Relaxed point defects in UZnO4 (P2/c)

Each is one defect in a periodic cell, named by the atoms that it adds and removes. Nearby atoms may have rearranged, and its site needn't be the most stable one. Unless it was free, the lattice is the bulk crystal's, which may come from another functional.

Li in place of one Zn atom (LiO64U16Zn15, charge -1), loosely relaxed in r2SCAN:
96
Lattice="0 11.0858 0 -9.6981 5.5429 -0.1407 0.0502 5.5429 10.7996" pbc="T T T"
O -6.169 7.752 0.339
O -5.821 10.627 0.344
O -6.178 13.308 0.344
O -1.379 2.191 0.44
O -5.894 5.046 0.374
O -1.047 5.024 0.446
O -1.319 7.745 0.422
O -1.009 10.591 0.446
U -9.63 6.677 1.155
U -4.825 6.685 1.242
U -9.651 12.165 1.181
U -4.792 12.182 1.224
Zn -7.264 14.822 1.229
Zn -2.43 3.75 1.305
Li -7.284 9.252 1.259
Zn -2.395 9.285 1.299
O -8.583 10.683 2.048
O -8.52 16.217 2.02
O -3.697 5.159 2.075
O -3.656 10.683 2.08
O -8.533 7.873 2.283
O -8.507 13.43 2.274
O -3.689 13.457 2.348
O -3.658 7.916 2.353
O -1.337 3.341 3.118
O -5.882 6.044 3.086
O -6.137 8.846 3.106
O -1.313 8.885 3.113
O -5.868 11.586 3.063
O -1.01 11.596 3.147
O -6.179 14.429 3.055
O -1.045 6.055 3.155
Zn -7.261 7.359 3.926
U -9.642 9.995 3.86
U -4.787 9.979 3.924
Zn -7.248 12.889 3.916
U -9.631 15.544 3.859
U -4.79 15.533 3.93
Zn -2.403 7.362 4
Zn -2.402 12.891 3.987
O -8.522 11.516 4.722
O -8.517 17.063 4.727
O -3.67 5.96 4.783
O -3.664 11.499 4.779
O -8.499 8.751 4.974
O -8.494 14.297 4.96
O -3.647 14.286 5.036
O -3.65 8.732 5.057
O -6.156 13.289 5.743
O -1.008 5.027 5.845
O -6.171 7.738 5.778
O -1.308 7.74 5.817
O -5.856 10.579 5.778
O -1.003 10.575 5.848
O -1.309 13.282 5.825
O -5.852 16.116 5.775
U -4.771 6.638 6.639
Zn -7.236 9.276 6.63
U -9.629 12.176 6.569
U -4.775 12.178 6.632
Zn -7.23 14.819 6.623
U -9.628 17.718 6.58
Zn -2.386 9.272 6.699
Zn -2.388 14.812 6.697
O -8.506 10.657 7.412
O -8.502 16.203 7.417
O -3.659 10.662 7.487
O -3.654 16.202 7.487
O -3.64 7.886 7.747
O -8.471 13.423 7.651
O -3.639 13.428 7.739
O -8.488 18.968 7.683
O -0.981 6.041 8.547
O -6.155 8.888 8.46
O -1.29 8.857 8.505
O -5.847 11.601 8.465
O -6.153 14.435 8.46
O -1.292 14.412 8.523
O -5.836 17.142 8.471
O -0.989 11.576 8.555
Zn -7.214 12.904 9.342
U -9.613 15.508 9.285
Zn -7.219 18.42 9.339
U -9.604 21.06 9.278
Zn -2.365 7.352 9.399
U -4.777 9.994 9.353
Zn -2.369 12.887 9.408
U -4.76 15.532 9.357
O -8.461 11.467 10.101
O -8.476 17.012 10.128
O -3.654 11.511 10.18
O -3.607 17.048 10.167
O -8.567 14.187 10.339
O -3.63 8.745 10.444
O -8.474 19.801 10.377
O -3.609 14.276 10.453

Li in place of one Zn atom (LiO64U16Zn15, charge +1), loosely relaxed in r2SCAN:
96
Lattice="0 11.0858 0 -9.6981 5.5429 -0.1407 0.0502 5.5429 10.7996" pbc="T T T"
O -6.146 7.777 0.293
O -1.209 7.808 0.285
O -6.082 13.356 0.279
O -1.332 2.198 0.419
O -5.935 5.086 0.412
O -5.891 10.632 0.39
O -1.088 5.011 0.508
O -1.024 10.574 0.484
U -9.642 6.684 1.074
Zn -7.227 14.808 1.233
Zn -2.52 3.747 1.312
U -0.013 6.513 1.315
U -4.861 6.692 1.305
Li -6.95 9.277 1.283
Zn -2.381 9.252 1.288
U -4.845 12.145 1.277
O -8.49 16.37 1.986
O -3.778 5.118 2.12
O -8.565 10.089 2.092
O -3.716 10.611 2.137
O -8.398 13.168 2.108
O -8.77 8.639 2.236
O -3.49 7.806 2.282
O -3.671 13.397 2.312
O -6.007 8.646 3
O -6.173 14.343 2.999
O -5.939 5.962 3.147
O -0.982 6.103 3.137
O -1.165 8.977 3.053
O -5.957 11.463 3.111
O -0.979 11.796 3.053
O -1.558 3.521 3.218
U -9.634 15.682 3.874
Zn -2.346 7.349 3.993
U -4.811 9.938 3.963
Zn -7.294 12.839 3.956
Zn -2.478 12.894 3.984
U -4.832 15.488 3.956
Zn -7.085 7.358 4.13
U -0.067 4.318 4.194
O -8.543 17.182 4.74
O -3.698 5.94 4.806
O -8.638 11.489 4.78
O -3.71 11.51 4.798
O -8.435 14.421 4.819
O -8.379 8.789 5.026
O -3.521 8.781 4.953
O -3.714 14.238 5.078
O -1.207 7.824 5.741
O -6.193 13.289 5.705
O -1.189 13.439 5.671
O -6.014 7.851 5.752
O -5.883 10.602 5.801
O -5.907 16.146 5.801
O -1.139 5.095 5.945
O -1.051 10.719 5.861
U -4.811 12.187 6.637
Zn -7.252 14.825 6.606
U -4.765 6.587 6.666
Zn -7.183 9.319 6.715
Zn -2.389 9.295 6.677
Zn -2.45 14.771 6.714
U 0.001 6.642 6.78
U 0.031 12.264 6.78
O -8.554 16.214 7.418
O -8.578 10.629 7.493
O -3.704 10.626 7.516
O -3.702 16.13 7.544
O -3.537 7.797 7.648
O -8.444 13.411 7.589
O -3.605 13.356 7.726
O -8.391 18.914 7.676
O -1.215 8.723 8.413
O -6.054 8.85 8.419
O -1.195 14.219 8.351
O -6.132 14.402 8.404
O -5.895 11.588 8.486
O -5.864 17.113 8.508
O -1.086 5.902 8.633
O -1.037 11.467 8.601
U -9.627 15.469 9.23
Zn -7.205 12.896 9.321
Zn -2.443 7.33 9.368
U -4.789 10.034 9.387
Zn -2.386 12.877 9.427
U 0.016 15.434 9.428
U -4.801 15.512 9.382
Zn -7.171 18.424 9.381
O -8.584 11.575 10.145
O -3.702 11.569 10.244
O -8.532 17.052 10.201
O -3.683 17.075 10.233
O -8.549 14.225 10.257
O -8.355 19.936 10.303
O -3.509 8.826 10.367
O -3.552 14.338 10.412

Li in place of one Zn atom (LiO64U16Zn15, atomic moments summing to 1 μB), loosely relaxed in r2SCAN:
96
Lattice="0 11.0858 0 -9.6981 5.5429 -0.1407 0.0502 5.5429 10.7996" pbc="T T T"
O -1.357 2.249 0.342
O -6.138 7.776 0.294
O -1.243 7.774 0.311
O -6.091 13.358 0.293
O -5.932 5.092 0.415
O -5.897 10.635 0.392
O -1.084 5.012 0.508
O -1.038 10.562 0.45
U -9.656 6.713 1.078
Zn -7.262 14.827 1.241
Zn -2.501 3.719 1.292
U -0.004 6.518 1.315
U -4.849 6.685 1.302
Li -6.95 9.275 1.284
Zn -2.361 9.267 1.291
U -4.851 12.15 1.271
O -8.512 16.293 2.04
O -3.763 5.108 2.104
O -8.548 10.121 2.097
O -3.726 10.618 2.132
O -8.376 13.152 2.124
O -8.746 8.666 2.245
O -3.505 7.818 2.281
O -3.676 13.392 2.32
O -6.02 8.648 3.007
O -6.158 14.345 3.007
O -5.923 5.968 3.146
O -0.992 6.081 3.139
O -1.176 8.937 3.051
O -5.952 11.47 3.113
O -1.01 11.749 3.118
O -1.55 3.498 3.204
U -4.813 15.482 3.948
U -9.645 15.685 3.87
Zn -2.342 7.354 3.984
U -4.818 9.937 3.96
Zn -7.302 12.85 3.959
Zn -2.466 12.883 4
Zn -7.093 7.352 4.129
U -0.066 4.323 4.188
O -3.694 5.935 4.801
O -8.641 11.497 4.777
O -3.713 11.503 4.799
O -8.439 14.418 4.821
O -8.54 17.197 4.768
O -8.371 8.804 5.019
O -3.538 8.776 4.958
O -3.701 14.236 5.084
O -1.23 7.818 5.743
O -6.19 13.289 5.707
O -1.178 13.446 5.678
O -6.018 7.839 5.759
O -5.881 10.601 5.799
O -5.894 16.137 5.799
O -1.137 5.096 5.933
O -1.048 10.714 5.882
U -4.801 12.193 6.634
Zn -7.26 14.829 6.599
U -9.665 17.796 6.644
U -4.76 6.586 6.667
Zn -7.19 9.316 6.706
Zn -2.392 9.294 6.677
Zn -2.419 14.77 6.735
U 0.004 6.653 6.772
O -8.551 16.208 7.43
O -8.578 10.635 7.457
O -3.707 10.627 7.51
O -3.698 16.128 7.541
O -8.443 13.423 7.591
O -3.552 7.799 7.665
O -3.592 13.352 7.726
O -8.385 18.908 7.662
O -1.224 8.748 8.385
O -6.076 8.853 8.422
O -1.188 14.238 8.384
O -6.114 14.395 8.399
O -5.891 11.59 8.474
O -5.866 17.113 8.505
O -1.078 5.945 8.592
O -1.039 11.471 8.609
U -9.633 15.463 9.24
Zn -7.205 12.888 9.313
Zn -2.416 7.339 9.386
U -4.801 10.037 9.38
Zn -2.374 12.888 9.436
U -4.803 15.518 9.389
U 0.039 15.478 9.437
Zn -7.192 18.422 9.384
O -8.552 11.55 10.085
O -3.706 11.572 10.234
O -8.503 14.245 10.243
O -8.534 17.043 10.2
O -3.69 17.079 10.225
O -8.371 19.897 10.324
O -3.557 8.825 10.363
O -3.566 14.34 10.419
